Relaxed structures from a DFT study of an adlayer of CO on Al-terminated RuAl(100)

They can include metastable forms and reference structures, such as a clean host or a free molecule. Learned potentials proposed many of the starting structures, and made any amorphous part.

A slab (Al48C17O17Ru36), relaxed in rev-vdW-DF2 with the first 48 atoms held:
118
Lattice="10.7907 0 0 -4.1503 9.9606 0 0 0 25" pbc="T T F"
Al 0 0 6
Al 4.15 0.83 6
Al 8.3 1.66 6
Al 1.66 2.49 6
Al 5.81 3.32 6
Al -0.83 4.15 6
Al 3.32 4.98 6
Al 7.471 5.81 6
Al 0.83 6.64 6
Al 4.98 7.471 6
Al -1.66 8.3 6
Al 2.49 9.131 6
Ru 2.075 0.415 7.496
Ru 6.225 1.245 7.496
Ru -0.415 2.075 7.496
Ru 3.735 2.905 7.496
Ru 7.886 3.735 7.496
Ru 1.245 4.565 7.496
Ru 5.395 5.395 7.496
Ru -1.245 6.225 7.496
Ru 2.905 7.056 7.496
Ru 7.055 7.886 7.496
Ru 0.415 8.716 7.496
Ru 4.565 9.546 7.496
Al 0 0 8.993
Al 4.15 0.83 8.993
Al 8.3 1.66 8.993
Al 1.66 2.49 8.993
Al 5.81 3.32 8.993
Al -0.83 4.15 8.993
Al 3.32 4.98 8.993
Al 7.471 5.81 8.993
Al 0.83 6.64 8.993
Al 4.98 7.471 8.993
Al -1.66 8.3 8.993
Al 2.49 9.131 8.993
Ru 2.075 0.415 10.489
Ru 6.225 1.245 10.489
Ru -0.415 2.075 10.489
Ru 3.735 2.905 10.489
Ru 7.886 3.735 10.489
Ru 1.245 4.565 10.489
Ru 5.395 5.395 10.489
Ru -1.245 6.225 10.489
Ru 2.905 7.056 10.489
Ru 7.055 7.886 10.489
Ru 0.415 8.716 10.489
Ru 4.565 9.546 10.489
Al 10.76 0.013 11.925
Al 4.154 0.809 11.887
Al 1.612 2.509 11.918
Al 5.811 3.313 11.9
Al 7.445 5.793 11.91
Al 0.86 6.639 11.931
Al -1.637 8.328 11.878
Al 2.507 9.092 11.943
Al 8.323 1.669 11.952
Al -0.847 4.15 11.965
Al 3.322 5.019 11.953
Al 4.992 7.458 11.979
Ru 2.047 0.431 13.384
Ru 6.244 1.186 13.39
Ru 3.684 2.911 13.365
Ru -1.319 6.3 13.44
Ru 7.821 3.741 13.492
Ru 5.43 5.338 13.501
Ru 7.159 7.866 13.504
Ru 0.427 8.695 13.477
Ru -0.444 2.12 13.885
Ru 1.241 4.545 13.875
Ru 2.948 7.066 13.871
Ru 4.594 9.54 13.885
Al 4.133 0.902 14.699
Al 5.631 3.043 14.753
C -2.567 6.843 14.829
Al 8.021 1.842 14.936
Al 1.901 2.305 14.888
Al -1.145 4.404 14.896
Al 3.592 4.799 14.925
Al 0.627 6.7 14.851
Al 5.316 7.274 14.92
Al -1.574 8.608 14.922
Al -3.906 9.887 14.915
Al 2.252 9.335 15.007
Al 6.922 5.003 15.48
C -0.417 2.271 15.737
C 1.283 4.623 15.741
C 2.988 7.125 15.733
C 4.603 9.56 15.727
C 0.266 8.832 15.845
O 7.91 6.402 16.047
O 4.157 0.147 16.372
C 0.464 7.58 16.631
C 5.349 2.611 16.703
C 2.285 2.13 16.895
O -0.336 2.503 16.906
O 1.298 4.67 16.927
C -1.259 4.889 16.946
O 3.123 7.182 16.913
O 4.576 9.549 16.919
C 7.892 2.1 16.953
C 3.867 4.728 16.953
C 5.737 7.242 16.977
C -1.98 8.537 17.003
C -3.741 9.925 16.961
C 2.184 9.672 17.102
C 6.714 4.641 17.445
O 5.153 2.284 17.802
O 0.506 7.417 17.836
O 2.503 2.005 18.008
O 0.293 0.175 18.087
O 7.965 2.102 18.101
O 3.855 4.718 18.101
O -1.258 5.102 18.065
O 5.891 7.306 18.111
O -1.834 8.255 18.104
O 2.061 9.636 18.232
O 6.654 4.552 18.588

A slab (Al48C17O17Ru36), relaxed in rev-vdW-DF2 with the first 48 atoms held:
118
Lattice="10.7907 0 0 -4.1503 9.9606 0 0 0 25" pbc="T T F"
Al 0 0 6
Al 4.15 0.83 6
Al 8.3 1.66 6
Al 1.66 2.49 6
Al 5.81 3.32 6
Al -0.83 4.15 6
Al 3.32 4.98 6
Al 7.471 5.81 6
Al 0.83 6.64 6
Al 4.98 7.471 6
Al -1.66 8.3 6
Al 2.49 9.131 6
Ru 2.075 0.415 7.496
Ru 6.225 1.245 7.496
Ru -0.415 2.075 7.496
Ru 3.735 2.905 7.496
Ru 7.886 3.735 7.496
Ru 1.245 4.565 7.496
Ru 5.395 5.395 7.496
Ru -1.245 6.225 7.496
Ru 2.905 7.056 7.496
Ru 7.055 7.886 7.496
Ru 0.415 8.716 7.496
Ru 4.565 9.546 7.496
Al 0 0 8.993
Al 4.15 0.83 8.993
Al 8.3 1.66 8.993
Al 1.66 2.49 8.993
Al 5.81 3.32 8.993
Al -0.83 4.15 8.993
Al 3.32 4.98 8.993
Al 7.471 5.81 8.993
Al 0.83 6.64 8.993
Al 4.98 7.471 8.993
Al -1.66 8.3 8.993
Al 2.49 9.131 8.993
Ru 2.075 0.415 10.489
Ru 6.225 1.245 10.489
Ru -0.415 2.075 10.489
Ru 3.735 2.905 10.489
Ru 7.886 3.735 10.489
Ru 1.245 4.565 10.489
Ru 5.395 5.395 10.489
Ru -1.245 6.225 10.489
Ru 2.905 7.056 10.489
Ru 7.055 7.886 10.489
Ru 0.415 8.716 10.489
Ru 4.565 9.546 10.489
Al 1.677 2.474 11.896
Al -0.859 4.179 11.949
Al 3.317 5.002 11.913
Al 4.983 7.469 11.937
Al 6.643 9.939 11.922
Al 4.171 0.81 11.963
Al 8.274 1.662 11.951
Al 5.828 3.299 11.954
Al 7.473 5.825 11.96
Al 0.834 6.662 11.971
Al -1.652 8.283 11.972
Al 2.479 9.118 11.981
Ru 2.068 0.412 13.43
Ru -0.398 2.087 13.37
Ru 3.732 2.899 13.408
Ru 1.272 4.529 13.392
Ru 5.36 5.382 13.397
Ru 4.572 9.539 13.425
Ru 2.91 7.037 13.526
Ru 7.067 7.916 13.505
Ru -1.271 6.252 13.838
Ru 6.238 1.257 13.943
Ru 7.906 3.711 13.894
Ru 0.437 8.742 13.87
Al -0.006 0.118 14.842
Al 1.643 2.454 14.785
Al 7.207 5.86 14.842
Al 5.059 7.473 14.82
Al 3.894 1.03 14.919
Al 8.6 1.494 14.879
Al 5.531 3.532 14.919
Al -0.537 3.998 14.875
Al 3.259 4.882 14.86
Al 0.959 6.438 14.869
Al -1.903 8.575 15.049
Al 2.833 8.991 15.019
C 7.972 3.811 15.749
C -1.224 6.349 15.711
C 0.591 8.761 15.721
C 6.316 1.367 15.785
C 3.079 6.764 15.841
C 6.96 7.867 15.842
O 7.013 6.624 16.44
O 4.273 7.116 16.416
C 1.854 6.561 16.645
C 6.467 9.009 16.617
C 1.204 1.802 16.669
C 9.087 1.418 16.846
C 2.947 4.21 16.778
C 3.852 1.328 16.947
O 8.067 3.913 16.929
C 5.519 4.011 16.93
C -0.187 4.118 16.913
O -1.187 6.429 16.892
O 0.647 8.923 16.9
O 6.428 1.479 16.966
C -1.772 8.844 17.106
C 3.225 9 17.1
O 1.115 1.604 17.805
O 6.215 9.002 17.807
O 2.751 4.091 17.906
O 1.739 6.579 17.859
O 9.274 1.386 17.973
O 0.037 4.142 18.027
O 5.517 4.375 18.009
O 3.819 1.523 18.073
O -1.946 8.976 18.225
O 3.299 9.028 18.232
O 7.821 6.248 19.578
C 6.83 6.626 19.985

A slab (Al48C17O17Ru36), relaxed in rev-vdW-DF2 with the first 48 atoms held:
118
Lattice="10.7907 0 0 -4.1503 9.9606 0 0 0 25" pbc="T T F"
Al 0 0 6
Al 4.15 0.83 6
Al 8.3 1.66 6
Al 1.66 2.49 6
Al 5.81 3.32 6
Al -0.83 4.15 6
Al 3.32 4.98 6
Al 7.471 5.81 6
Al 0.83 6.64 6
Al 4.98 7.471 6
Al -1.66 8.3 6
Al 2.49 9.131 6
Ru 2.075 0.415 7.496
Ru 6.225 1.245 7.496
Ru -0.415 2.075 7.496
Ru 3.735 2.905 7.496
Ru 7.886 3.735 7.496
Ru 1.245 4.565 7.496
Ru 5.395 5.395 7.496
Ru -1.245 6.225 7.496
Ru 2.905 7.056 7.496
Ru 7.055 7.886 7.496
Ru 0.415 8.716 7.496
Ru 4.565 9.546 7.496
Al 0 0 8.993
Al 4.15 0.83 8.993
Al 8.3 1.66 8.993
Al 1.66 2.49 8.993
Al 5.81 3.32 8.993
Al -0.83 4.15 8.993
Al 3.32 4.98 8.993
Al 7.471 5.81 8.993
Al 0.83 6.64 8.993
Al 4.98 7.471 8.993
Al -1.66 8.3 8.993
Al 2.49 9.131 8.993
Ru 2.075 0.415 10.489
Ru 6.225 1.245 10.489
Ru -0.415 2.075 10.489
Ru 3.735 2.905 10.489
Ru 7.886 3.735 10.489
Ru 1.245 4.565 10.489
Ru 5.395 5.395 10.489
Ru -1.245 6.225 10.489
Ru 2.905 7.056 10.489
Ru 7.055 7.886 10.489
Ru 0.415 8.716 10.489
Ru 4.565 9.546 10.489
Al 0.009 0.019 11.933
Al 1.653 2.496 11.909
Al 5.857 3.29 11.94
Al 3.315 4.975 11.884
Al 0.786 6.669 11.934
Al 4.977 7.473 11.896
Al 4.171 0.811 11.959
Al 8.311 1.651 11.999
Al -0.859 4.144 11.966
Al 7.49 5.813 11.96
Al -1.672 8.304 11.973
Al 2.498 9.155 11.963
Ru 2.074 0.469 13.443
Ru 3.76 2.919 13.398
Ru 1.243 4.591 13.393
Ru 5.384 5.358 13.382
Ru 2.869 7.035 13.382
Ru -0.376 2.074 13.481
Ru 6.975 7.931 13.48
Ru 4.648 9.499 13.483
Ru 6.259 1.223 13.925
Ru 7.898 3.687 13.93
Ru -1.267 6.224 13.911
Ru 0.396 8.712 13.924
Al 1.79 2.694 14.82
Al 3.315 4.976 14.776
Al 4.806 7.229 14.779
Al 3.889 1.016 14.917
Al 5.548 3.472 14.912
Al -0.562 3.966 14.928
Al 7.187 5.944 14.857
Al 1.075 6.45 14.91
Al -1.979 8.503 14.884
Al 2.74 8.928 14.884
Al 8.661 1.348 15.094
C 5.966 8.927 15.107
Al 0.413 0.563 15.275
C 6.23 1.182 15.774
C 7.869 3.646 15.782
C -1.319 6.196 15.757
C 0.332 8.652 15.769
O 5.453 8.182 16.209
C 3.78 5.691 16.588
C 2.203 3.326 16.707
C 3.599 1.043 16.941
C 5.24 3.513 16.928
C 6.811 6.135 16.906
O -1.411 6.162 16.944
C 1.201 6.16 16.906
C -2.364 8.618 16.898
C 2.894 8.669 16.946
O 6.166 1.097 16.957
O 7.77 3.699 16.964
C -0.439 3.753 16.956
O 0.25 8.568 16.954
C 8.866 0.884 17.119
C 0.714 1.097 17.193
O 3.941 5.963 17.71
C 5.311 9.495 17.663
O 2.338 3.518 17.848
O 1.264 6.034 18.042
O 6.606 6.183 18.023
O -2.497 8.54 18.034
O 3.539 1.067 18.085
O 8.595 1.536 18.122
O 5.08 3.535 18.06
O -0.402 3.699 18.095
O 2.817 8.408 18.056
O 0.851 1.263 18.33
O 5.525 8.971 18.674

A slab (Al48C17O17Ru36), relaxed in rev-vdW-DF2 with the first 48 atoms held:
118
Lattice="10.7907 0 0 -4.1503 9.9606 0 0 0 25" pbc="T T F"
Al 0 0 6
Al 4.15 0.83 6
Al 8.3 1.66 6
Al 1.66 2.49 6
Al 5.81 3.32 6
Al -0.83 4.15 6
Al 3.32 4.98 6
Al 7.471 5.81 6
Al 0.83 6.64 6
Al 4.98 7.471 6
Al -1.66 8.3 6
Al 2.49 9.131 6
Ru 2.075 0.415 7.496
Ru 6.225 1.245 7.496
Ru -0.415 2.075 7.496
Ru 3.735 2.905 7.496
Ru 7.886 3.735 7.496
Ru 1.245 4.565 7.496
Ru 5.395 5.395 7.496
Ru -1.245 6.225 7.496
Ru 2.905 7.056 7.496
Ru 7.055 7.886 7.496
Ru 0.415 8.716 7.496
Ru 4.565 9.546 7.496
Al 0 0 8.993
Al 4.15 0.83 8.993
Al 8.3 1.66 8.993
Al 1.66 2.49 8.993
Al 5.81 3.32 8.993
Al -0.83 4.15 8.993
Al 3.32 4.98 8.993
Al 7.471 5.81 8.993
Al 0.83 6.64 8.993
Al 4.98 7.471 8.993
Al -1.66 8.3 8.993
Al 2.49 9.131 8.993
Ru 2.075 0.415 10.489
Ru 6.225 1.245 10.489
Ru -0.415 2.075 10.489
Ru 3.735 2.905 10.489
Ru 7.886 3.735 10.489
Ru 1.245 4.565 10.489
Ru 5.395 5.395 10.489
Ru -1.245 6.225 10.489
Ru 2.905 7.056 10.489
Ru 7.055 7.886 10.489
Ru 0.415 8.716 10.489
Ru 4.565 9.546 10.489
Al 10.782 0.007 11.92
Al 1.648 2.486 11.916
Al 3.321 4.984 11.904
Al 4.98 7.48 11.906
Al 4.172 0.819 11.963
Al 8.289 1.664 11.976
Al 5.833 3.297 11.961
Al -0.852 4.152 11.974
Al 7.493 5.801 11.963
Al 0.808 6.644 11.955
Al -1.633 8.289 11.957
Al 2.483 9.14 11.963
Ru 2.075 0.426 13.424
Ru 3.722 2.922 13.429
Ru 1.258 4.548 13.431
Ru 5.396 5.37 13.419
Ru 2.891 7.041 13.424
Ru 7.072 7.91 13.406
Ru -0.425 2.055 13.465
Ru 4.581 9.524 13.465
Ru 0.431 8.73 13.84
Ru 6.282 1.239 13.926
Ru -1.232 6.233 13.905
Ru 7.902 3.735 13.962
Al 4.96 7.356 14.694
Al 1.653 2.468 14.8
Al 3.314 4.981 14.798
Al 0.08 0.029 14.878
Al 3.916 1.038 14.904
Al 5.549 3.497 14.931
Al -0.538 3.986 14.936
Al 7.205 6.025 14.895
Al 1.095 6.468 14.922
Al -1.89 8.492 14.935
Al 2.732 8.913 14.993
Al 8.659 1.459 15.111
C 4.835 9.43 15.584
C 0.403 8.806 15.691
C 6.356 1.292 15.768
C 7.918 3.855 15.8
C -1.28 6.311 15.757
O 4.819 8.219 16.272
C 3.004 4.579 16.749
C 1.388 2.052 16.756
C 3.856 1.325 16.934
C 5.451 3.771 16.946
O -1.34 6.322 16.945
C 6.823 6.36 16.891
C -2.185 8.869 16.929
O 0.5 8.914 16.874
C -3.832 9.472 16.948
O 6.417 1.393 16.957
C -0.256 4.04 16.964
O 7.987 3.964 16.985
C 1.278 6.505 16.951
C 8.928 1.611 17.133
C 2.94 8.842 17.06
O 1.271 1.899 17.898
O 2.833 4.329 17.867
O 6.554 6.55 17.984
O -1.74 8.794 18.021
O 6.425 9.386 17.991
O 3.842 1.475 18.068
O 5.425 3.909 18.083
O -0.098 4.089 18.096
O 1.358 6.518 18.092
O 3.046 8.899 18.198
O 9.067 1.5 18.26
C 4.138 6.569 19.998
O 4.335 6.952 21.046

A slab (Al48C17O17Ru36), relaxed in rev-vdW-DF2 with the first 48 atoms held:
118
Lattice="10.7907 0 0 -4.1503 9.9606 0 0 0 25" pbc="T T F"
Al 0 0 6
Al 4.15 0.83 6
Al 8.3 1.66 6
Al 1.66 2.49 6
Al 5.81 3.32 6
Al -0.83 4.15 6
Al 3.32 4.98 6
Al 7.471 5.81 6
Al 0.83 6.64 6
Al 4.98 7.471 6
Al -1.66 8.3 6
Al 2.49 9.131 6
Ru 2.075 0.415 7.496
Ru 6.225 1.245 7.496
Ru -0.415 2.075 7.496
Ru 3.735 2.905 7.496
Ru 7.886 3.735 7.496
Ru 1.245 4.565 7.496
Ru 5.395 5.395 7.496
Ru -1.245 6.225 7.496
Ru 2.905 7.056 7.496
Ru 7.055 7.886 7.496
Ru 0.415 8.716 7.496
Ru 4.565 9.546 7.496
Al 0 0 8.993
Al 4.15 0.83 8.993
Al 8.3 1.66 8.993
Al 1.66 2.49 8.993
Al 5.81 3.32 8.993
Al -0.83 4.15 8.993
Al 3.32 4.98 8.993
Al 7.471 5.81 8.993
Al 0.83 6.64 8.993
Al 4.98 7.471 8.993
Al -1.66 8.3 8.993
Al 2.49 9.131 8.993
Ru 2.075 0.415 10.489
Ru 6.225 1.245 10.489
Ru -0.415 2.075 10.489
Ru 3.735 2.905 10.489
Ru 7.886 3.735 10.489
Ru 1.245 4.565 10.489
Ru 5.395 5.395 10.489
Ru -1.245 6.225 10.489
Ru 2.905 7.056 10.489
Ru 7.055 7.886 10.489
Ru 0.415 8.716 10.489
Ru 4.565 9.546 10.489
Al 10.76 0.012 11.925
Al 4.154 0.809 11.887
Al 1.612 2.509 11.918
Al 5.811 3.312 11.9
Al 7.445 5.792 11.91
Al 0.86 6.639 11.931
Al -1.637 8.327 11.878
Al 2.508 9.092 11.942
Al 8.324 1.668 11.952
Al -0.846 4.149 11.965
Al 3.322 5.018 11.953
Al 4.993 7.457 11.979
Ru 2.048 0.429 13.384
Ru 6.245 1.184 13.39
Ru 3.685 2.91 13.365
Ru -1.319 6.299 13.44
Ru 7.822 3.739 13.492
Ru 5.431 5.337 13.501
Ru 7.159 7.865 13.504
Ru 0.428 8.694 13.476
Ru -0.443 2.119 13.885
Ru 1.242 4.543 13.875
Ru 2.949 7.064 13.871
Ru 4.595 9.538 13.885
Al 4.134 0.9 14.699
Al 5.632 3.041 14.754
Al 0.628 6.698 14.849
C -2.566 6.841 14.829
Al 8.022 1.839 14.935
Al 1.903 2.303 14.889
Al -1.144 4.402 14.896
Al 3.593 4.797 14.925
Al 5.317 7.272 14.92
Al -1.574 8.606 14.922
Al -3.905 9.885 14.915
Al 2.253 9.333 15.005
Al 6.923 5.001 15.479
C -0.416 2.269 15.737
C 1.285 4.62 15.741
C 2.989 7.12 15.733
C 4.604 9.556 15.726
C 0.267 8.828 15.845
O 7.911 6.399 16.048
O 4.158 0.143 16.372
C 0.464 7.576 16.63
C 5.351 2.605 16.703
C 2.286 2.126 16.895
O -0.334 2.499 16.906
O 1.3 4.668 16.926
C -1.258 4.884 16.945
O 3.123 7.175 16.914
O 4.577 9.545 16.918
C 7.894 2.095 16.952
C 3.869 4.722 16.954
C 5.738 7.237 16.978
C -1.978 8.535 17.004
C -3.74 9.92 16.962
C 2.186 9.666 17.1
C 6.716 4.636 17.444
O 5.155 2.278 17.802
O 0.507 7.412 17.834
O 2.503 2 18.009
O 0.292 0.17 18.087
O 7.966 2.098 18.099
O 3.857 4.71 18.102
O -1.257 5.095 18.064
O 5.891 7.301 18.112
O -1.831 8.253 18.105
O 2.065 9.63 18.23
O 6.654 4.549 18.587

A slab (Al48C17O17Ru36), relaxed in rev-vdW-DF2 with the first 48 atoms held:
118
Lattice="10.7907 0 0 -4.1503 9.9606 0 0 0 25" pbc="T T F"
Al 0 0 6
Al 4.15 0.83 6
Al 8.3 1.66 6
Al 1.66 2.49 6
Al 5.81 3.32 6
Al -0.83 4.15 6
Al 3.32 4.98 6
Al 7.471 5.81 6
Al 0.83 6.64 6
Al 4.98 7.471 6
Al -1.66 8.3 6
Al 2.49 9.131 6
Ru 2.075 0.415 7.496
Ru 6.225 1.245 7.496
Ru -0.415 2.075 7.496
Ru 3.735 2.905 7.496
Ru 7.886 3.735 7.496
Ru 1.245 4.565 7.496
Ru 5.395 5.395 7.496
Ru -1.245 6.225 7.496
Ru 2.905 7.056 7.496
Ru 7.055 7.886 7.496
Ru 0.415 8.716 7.496
Ru 4.565 9.546 7.496
Al 0 0 8.993
Al 4.15 0.83 8.993
Al 8.3 1.66 8.993
Al 1.66 2.49 8.993
Al 5.81 3.32 8.993
Al -0.83 4.15 8.993
Al 3.32 4.98 8.993
Al 7.471 5.81 8.993
Al 0.83 6.64 8.993
Al 4.98 7.471 8.993
Al -1.66 8.3 8.993
Al 2.49 9.131 8.993
Ru 2.075 0.415 10.489
Ru 6.225 1.245 10.489
Ru -0.415 2.075 10.489
Ru 3.735 2.905 10.489
Ru 7.886 3.735 10.489
Ru 1.245 4.565 10.489
Ru 5.395 5.395 10.489
Ru -1.245 6.225 10.489
Ru 2.905 7.056 10.489
Ru 7.055 7.886 10.489
Ru 0.415 8.716 10.489
Ru 4.565 9.546 10.489
Al 10.775 0.003 11.92
Al 4.151 0.807 11.899
Al 1.618 2.513 11.925
Al 5.815 3.345 11.927
Al 7.434 5.777 11.945
Al 0.868 6.64 11.946
Al -1.65 8.329 11.902
Al 2.503 9.088 11.947
Al 8.33 1.666 11.966
Al -0.855 4.147 11.971
Al 3.332 5.022 11.976
Al 4.989 7.461 11.999
Ru 2.043 0.429 13.388
Ru 6.241 1.197 13.38
Ru 3.701 2.91 13.384
Ru -1.308 6.292 13.428
Ru 7.819 3.713 13.547
Ru 0.419 8.694 13.491
Ru 4.611 9.534 13.545
Ru 5.424 5.394 13.571
Ru 7.146 7.834 13.585
Ru -0.43 2.137 13.782
Ru 1.251 4.543 13.882
Ru 2.942 7.058 13.888
Al 4.163 0.898 14.706
Al 5.685 3.063 14.757
Al 1.897 2.289 14.882
Al -1.138 4.408 14.91
Al 0.608 6.7 14.87
C -2.508 6.834 14.862
Al 2.329 9.304 14.948
Al -4.021 9.905 14.855
Al 8.063 1.71 15.007
Al 3.602 4.773 14.957
Al -1.619 8.662 14.969
Al 5.243 7.448 15.09
Al 6.925 5.075 15.501
C 4.531 9.785 15.493
C -0.425 2.274 15.635
C 1.299 4.598 15.742
C 2.937 7.016 15.748
C 0.248 8.821 15.837
O 8.029 6.38 16.092
O 4.193 0.14 16.371
O 4.621 8.847 16.39
C 0.385 7.586 16.646
C 5.44 2.517 16.697
O -0.332 2.538 16.804
C 2.244 2.049 16.899
O 1.342 4.624 16.929
O 2.989 6.907 16.931
C -4.093 9.921 16.924
C 3.847 4.637 17.02
C -1.175 4.908 16.958
C -2.044 8.677 17.036
C 2.293 9.509 17.025
C 7.981 1.931 17.058
C 5.864 7.021 17.217
C 6.846 4.54 17.482
O 5.215 2.168 17.779
O 0.406 7.456 17.859
O 10.692 0.146 18.046
O 2.457 1.875 18.006
O -1.172 5.103 18.081
O 8.122 1.739 18.182
O 3.935 4.544 18.157
O -1.923 8.486 18.156
O 2.23 9.478 18.16
O 5.926 7.175 18.348
O 6.802 4.364 18.614

A slab (Al48C17O17Ru36), relaxed in rev-vdW-DF2 with the first 48 atoms held:
118
Lattice="10.7907 0 0 -4.1503 9.9606 0 0 0 25" pbc="T T F"
Al 0 0 6
Al 4.15 0.83 6
Al 8.3 1.66 6
Al 1.66 2.49 6
Al 5.81 3.32 6
Al -0.83 4.15 6
Al 3.32 4.98 6
Al 7.471 5.81 6
Al 0.83 6.64 6
Al 4.98 7.471 6
Al -1.66 8.3 6
Al 2.49 9.131 6
Ru 2.075 0.415 7.496
Ru 6.225 1.245 7.496
Ru -0.415 2.075 7.496
Ru 3.735 2.905 7.496
Ru 7.886 3.735 7.496
Ru 1.245 4.565 7.496
Ru 5.395 5.395 7.496
Ru -1.245 6.225 7.496
Ru 2.905 7.056 7.496
Ru 7.055 7.886 7.496
Ru 0.415 8.716 7.496
Ru 4.565 9.546 7.496
Al 0 0 8.993
Al 4.15 0.83 8.993
Al 8.3 1.66 8.993
Al 1.66 2.49 8.993
Al 5.81 3.32 8.993
Al -0.83 4.15 8.993
Al 3.32 4.98 8.993
Al 7.471 5.81 8.993
Al 0.83 6.64 8.993
Al 4.98 7.471 8.993
Al -1.66 8.3 8.993
Al 2.49 9.131 8.993
Ru 2.075 0.415 10.489
Ru 6.225 1.245 10.489
Ru -0.415 2.075 10.489
Ru 3.735 2.905 10.489
Ru 7.886 3.735 10.489
Ru 1.245 4.565 10.489
Ru 5.395 5.395 10.489
Ru -1.245 6.225 10.489
Ru 2.905 7.056 10.489
Ru 7.055 7.886 10.489
Ru 0.415 8.716 10.489
Ru 4.565 9.546 10.489
Al 1.677 2.474 11.896
Al -0.859 4.179 11.949
Al 3.317 5.002 11.913
Al 4.984 7.468 11.937
Al 6.643 9.939 11.922
Al 4.171 0.81 11.963
Al 8.274 1.661 11.951
Al 5.827 3.3 11.955
Al 7.473 5.825 11.96
Al 0.834 6.662 11.971
Al -1.652 8.283 11.972
Al 2.479 9.118 11.981
Ru 2.068 0.412 13.43
Ru -0.398 2.087 13.37
Ru 3.732 2.899 13.409
Ru 1.272 4.529 13.393
Ru 5.36 5.382 13.398
Ru 4.573 9.539 13.425
Ru 2.911 7.037 13.526
Ru 7.067 7.916 13.505
Ru -1.27 6.252 13.838
Ru 6.237 1.258 13.944
Ru 7.905 3.711 13.884
Ru 0.437 8.742 13.87
Al -0.006 0.118 14.843
Al 1.643 2.454 14.785
Al 7.208 5.859 14.842
Al 5.059 7.474 14.821
Al 3.893 1.03 14.919
Al 8.599 1.494 14.878
Al 5.531 3.534 14.922
Al -0.537 3.998 14.874
Al 3.258 4.883 14.86
Al 0.96 6.438 14.869
Al -1.904 8.575 15.048
Al 2.832 8.992 15.017
C 7.972 3.806 15.739
C -1.222 6.35 15.711
C 0.59 8.761 15.721
C 6.314 1.37 15.787
C 3.079 6.764 15.842
C 6.961 7.865 15.844
O 7.019 6.622 16.442
O 4.273 7.117 16.417
C 1.854 6.561 16.646
C 6.463 9.005 16.619
C 1.201 1.801 16.668
C 9.084 1.416 16.847
C 2.943 4.207 16.777
C 3.851 1.328 16.947
O 8.065 3.901 16.919
C 5.525 4.03 16.934
C -0.192 4.115 16.913
O -1.183 6.432 16.892
O 0.645 8.923 16.9
O 6.425 1.483 16.967
C -1.776 8.85 17.102
C 3.222 9.001 17.097
O 1.112 1.604 17.805
O 6.209 8.997 17.807
O 2.75 4.089 17.905
O 1.738 6.578 17.86
O 9.271 1.383 17.973
O 0.033 4.138 18.027
O 5.517 4.414 18.007
O 3.817 1.525 18.073
O -1.951 8.98 18.221
O 3.293 9.029 18.229
C 8.062 5.736 19.697
O 7.79 6.72 20.189

A slab (Al48C18O18Ru36), relaxed in rev-vdW-DF2 with the first 48 atoms held:
120
Lattice="10.7907 0 0 -4.1503 9.9606 0 0 0 25" pbc="T T F"
Al 0 0 6
Al 4.15 0.83 6
Al 8.3 1.66 6
Al 1.66 2.49 6
Al 5.81 3.32 6
Al -0.83 4.15 6
Al 3.32 4.98 6
Al 7.471 5.81 6
Al 0.83 6.64 6
Al 4.98 7.471 6
Al -1.66 8.3 6
Al 2.49 9.131 6
Ru 2.075 0.415 7.496
Ru 6.225 1.245 7.496
Ru -0.415 2.075 7.496
Ru 3.735 2.905 7.496
Ru 7.886 3.735 7.496
Ru 1.245 4.565 7.496
Ru 5.395 5.395 7.496
Ru -1.245 6.225 7.496
Ru 2.905 7.056 7.496
Ru 7.055 7.886 7.496
Ru 0.415 8.716 7.496
Ru 4.565 9.546 7.496
Al 0 0 8.993
Al 4.15 0.83 8.993
Al 8.3 1.66 8.993
Al 1.66 2.49 8.993
Al 5.81 3.32 8.993
Al -0.83 4.15 8.993
Al 3.32 4.98 8.993
Al 7.471 5.81 8.993
Al 0.83 6.64 8.993
Al 4.98 7.471 8.993
Al -1.66 8.3 8.993
Al 2.49 9.131 8.993
Ru 2.075 0.415 10.489
Ru 6.225 1.245 10.489
Ru -0.415 2.075 10.489
Ru 3.735 2.905 10.489
Ru 7.886 3.735 10.489
Ru 1.245 4.565 10.489
Ru 5.395 5.395 10.489
Ru -1.245 6.225 10.489
Ru 2.905 7.056 10.489
Ru 7.055 7.886 10.489
Ru 0.415 8.716 10.489
Ru 4.565 9.546 10.489
Al 1.671 2.469 11.886
Al -0.874 4.16 11.942
Al 3.336 4.991 11.898
Al 0.807 6.669 11.909
Al 2.472 9.137 11.949
Al 4.161 0.793 11.954
Al 8.293 1.688 11.957
Al 5.847 3.324 11.956
Al 7.457 5.812 11.974
Al 4.992 7.458 11.959
Al -1.653 8.314 12.004
Al -4.119 9.934 11.958
Ru 4.577 9.558 13.335
Ru -0.365 2.089 13.428
Ru 3.761 2.882 13.385
Ru 1.226 4.548 13.359
Ru 2.874 7.037 13.436
Ru 2.039 0.443 13.504
Ru 5.393 5.42 13.497
Ru 0.444 8.738 13.592
Ru 7.878 3.706 13.936
Ru -1.436 6.244 13.95
Ru 6.279 1.216 13.962
Ru 6.829 8.093 14.468
Al 0.824 6.54 14.645
Al 3.238 4.879 14.749
Al 1.778 2.611 14.795
Al 3.967 0.912 14.901
Al 8.672 1.446 14.947
Al 5.52 3.427 14.913
Al -0.557 3.969 14.915
Al 2.713 8.935 14.921
Al -1.548 8.572 15.02
Al 7.118 5.77 15.135
Al 4.652 7.084 15.192
C 5.198 9.374 15.235
Al 0.288 0.505 15.251
C 2.462 6.901 15.697
C 6.282 1.048 15.807
C 7.866 3.54 15.775
C -1.301 6.184 15.801
O 4.293 8.686 16.112
O 3.426 6.035 16.286
C 6.97 8.057 16.32
C 1.65 7.781 16.468
C 2.095 3.307 16.642
C 3.771 1.133 16.904
C 5.132 3.57 16.9
C -0.421 3.67 16.918
O 6.316 0.905 16.987
C 8.838 1.171 16.99
O 7.736 3.424 16.962
O -1.211 6.12 16.986
C -1.337 8.679 17.06
C 0.816 0.874 17.164
C 6.937 5.659 17.235
O 6.75 8.266 17.459
O 1.388 7.974 17.633
O 2.266 3.692 17.726
O 3.706 1.259 18.048
O 4.865 3.732 18.002
O 8.951 0.924 18.101
O -0.424 3.594 18.064
O -1.273 8.671 18.2
O 0.958 1.076 18.287
O 6.782 5.683 18.361
C 4.164 7.523 19.21
O 3.91 8.365 19.925
O 6.555 1.875 20.004
O -0.223 6.187 20.038
C 0.904 6.071 20.099
C 5.933 1.03 20.436
